Relaxed structures: Pt(111) on Ga2O3(0001) (corundum structure)

The metal film is strained to fit the substrate, and the learned potential PET-MAD placed it. DFT then relaxed the substrate's upper half and the film's two nearest planes, with the rest of the film rigid.

The substrate's slab alone (32 Ga and 48 O atoms), relaxed in r2SCAN+rVV10:
80
Lattice="9.949 0 0 -4.9745 8.6161 0 0 0 27.4404" pbc="T T F"
Ga -0.002 2.869 5.5
Ga 4.972 2.869 5.5
Ga -2.49 7.177 5.5
Ga 2.485 7.177 5.5
O 1.656 0.123 5.609
O 6.63 0.123 5.609
O 4.035 1.371 5.609
O 9.01 1.371 5.609
O 1.764 2.808 5.609
O 6.739 2.808 5.609
O -0.831 4.431 5.609
O 4.143 4.431 5.609
O 1.548 5.679 5.609
O 6.523 5.679 5.609
O -0.723 7.115 5.609
O 4.252 7.115 5.609
Ga 2.485 4.306 6.5
Ga 7.46 4.306 6.5
Ga -0.002 8.614 6.5
Ga 4.973 8.614 6.5
Ga 2.486 1.434 6.855
Ga 7.46 1.434 6.855
Ga -0.002 5.742 6.855
Ga 4.973 5.742 6.855
O 3.435 0.001 7.846
O 8.409 0.001 7.846
O 0.77 1.33 7.846
O 5.744 1.33 7.846
O 3.254 2.973 7.846
O 8.229 2.973 7.846
O 0.948 4.309 7.846
O 5.922 4.309 7.846
O -1.717 5.638 7.846
O 3.257 5.638 7.846
O 0.767 7.281 7.846
O 5.741 7.281 7.846
Ga 0 2.872 8.686
Ga 4.974 2.872 8.686
Ga -2.487 7.18 8.686
Ga 2.487 7.18 8.686
Ga 0 0 9.24
Ga 4.975 0 9.24
Ga -2.487 4.308 9.24
Ga 2.487 4.308 9.24
O -0.769 1.537 10.103
O 4.205 1.537 10.103
O 1.54 2.873 10.102
O 6.514 2.873 10.102
O -0.771 4.205 10.102
O 4.203 4.205 10.102
O -3.256 5.845 10.103
O 1.718 5.845 10.103
O -0.947 7.181 10.102
O 4.027 7.181 10.102
O -3.259 8.513 10.102
O 1.716 8.513 10.102
Ga 2.487 1.436 11.093
Ga 7.462 1.436 11.093
Ga 0 5.744 11.093
Ga 4.974 5.744 11.093
Ga 0 2.872 11.454
Ga 4.974 2.872 11.454
Ga -2.488 7.179 11.454
Ga 2.487 7.179 11.454
O 3.207 0.063 12.338
O 8.181 0.063 12.338
O 0.938 1.498 12.338
O 5.912 1.498 12.338
O 3.316 2.745 12.338
O 8.29 2.745 12.338
O 0.72 4.371 12.338
O 5.694 4.371 12.338
O -1.549 5.806 12.338
O 3.425 5.806 12.338
O 0.828 7.054 12.338
O 5.803 7.054 12.338
Ga 0 -0.001 12.436
Ga 4.974 -0.001 12.436
Ga -2.488 4.307 12.436
Ga 2.487 4.307 12.436

The strained film alone (52 Pt atoms), relaxed in r2SCAN+rVV10:
52
Lattice="9.949 0 0 -4.9745 8.6161 0 0 0 27.4404" pbc="T T F"
Pt 4.53 0.358 14.676
Pt 7.208 1.02 14.676
Pt -0.062 1.683 14.676
Pt 2.617 2.346 14.676
Pt 5.295 3.009 14.676
Pt -1.975 3.672 14.676
Pt 0.703 4.334 14.676
Pt 3.382 4.997 14.676
Pt 6.061 5.66 14.676
Pt -1.21 6.323 14.676
Pt 1.469 6.986 14.676
Pt 4.147 7.648 14.676
Pt -3.123 8.311 14.676
Pt 8.741 0.581 16.964
Pt 1.47 1.244 16.964
Pt 4.149 1.907 16.964
Pt 6.827 2.57 16.964
Pt -0.443 3.232 16.964
Pt 2.236 3.895 16.964
Pt 4.914 4.558 16.964
Pt -2.356 5.221 16.964
Pt 0.322 5.884 16.964
Pt 3.001 6.546 16.964
Pt 5.679 7.209 16.964
Pt -1.591 7.872 16.964
Pt 1.088 8.535 16.964
Pt 0.325 0.142 19.226
Pt 3.004 0.805 19.226
Pt 5.683 1.468 19.226
Pt 8.361 2.131 19.226
Pt 1.091 2.793 19.226
Pt 3.769 3.456 19.226
Pt 6.448 4.119 19.226
Pt -0.822 4.782 19.226
Pt 1.856 5.445 19.226
Pt 4.535 6.107 19.226
Pt -2.736 6.77 19.226
Pt -0.057 7.433 19.226
Pt 2.621 8.096 19.226
Pt 4.535 0.363 21.493
Pt 7.213 1.026 21.493
Pt -0.057 1.689 21.493
Pt 2.621 2.352 21.493
Pt 5.3 3.014 21.493
Pt -1.971 3.677 21.493
Pt 0.708 4.34 21.493
Pt 3.387 5.003 21.493
Pt 6.065 5.665 21.493
Pt -1.205 6.328 21.493
Pt 1.473 6.991 21.493
Pt 4.152 7.654 21.493
Pt -3.119 8.317 21.493
